Relaxed crystal structures

Li2CdSiTe4 (I-4), relaxed in r2SCAN+rVV10:
{"group": "I-4", "cell": {"a": 6.398, "c": 11.918}, "sites": [["Li", "2a", 0, 0, 0], ["Li", "2c", 0, 0.5, 0.25], ["Cd", "2d", 0, 0.5, 0.75], ["Si", "2b", 0, 0, 0.5], ["Te", "8g", 0.2619, 0.2773, 0.1184]]}

Li2HgSiTe4 (I-4), relaxed in r2SCAN+rVV10:
{"group": "I-4", "cell": {"a": 6.383, "c": 11.96}, "sites": [["Li", "2a", 0, 0, 0], ["Li", "2c", 0, 0.5, 0.25], ["Hg", "2d", 0, 0.5, 0.75], ["Si", "2b", 0, 0, 0.5], ["Te", "8g", 0.2606, 0.2773, 0.1177]]}

Li2HgSiTe4 (I-42m), relaxed in r2SCAN+rVV10:
{"group": "I-42m", "cell": {"a": 6.191, "c": 12.497}, "sites": [["Li", "4d", 0, 0.5, 0.25], ["Hg", "2a", 0, 0, 0], ["Si", "2b", 0, 0, 0.5], ["Te", "8i", 0.274, 0.274, 0.1247]]}

Li2CdSiTe4 (I-42m), relaxed in r2SCAN+rVV10:
{"group": "I-42m", "cell": {"a": 6.191, "c": 12.507}, "sites": [["Li", "4d", 0, 0.5, 0.25], ["Cd", "2a", 0, 0, 0], ["Si", "2b", 0, 0, 0.5], ["Te", "8i", 0.2734, 0.2734, 0.1244]]}

MgSiAs2 (Pna21), relaxed in r2SCAN+rVV10:
{"group": "Pna2_1", "cell": {"a": 6.826, "b": 8.292, "c": 6.588}, "sites": [["Mg", "4a", 0.0905, 0.6201, 0.99], ["Si", "4a", 0.0706, 0.1261, -0.0071], ["As", "4a", 0.0543, 0.1108, 0.3512], ["As", "4a", 0.1002, 0.6424, 0.3855]]}

MgSiAs2 (P3m1), relaxed in r2SCAN+rVV10:
{"group": "P3m1", "cell": {"a": 3.946, "c": 6.61}, "sites": [["Mg", "1a", 0, 0, 0.72], ["Si", "1c", "2/3", "1/3", 0.2302], ["As", "1b", "1/3", "2/3", 0.0704], ["As", "1c", "2/3", "1/3", 0.5675]]}
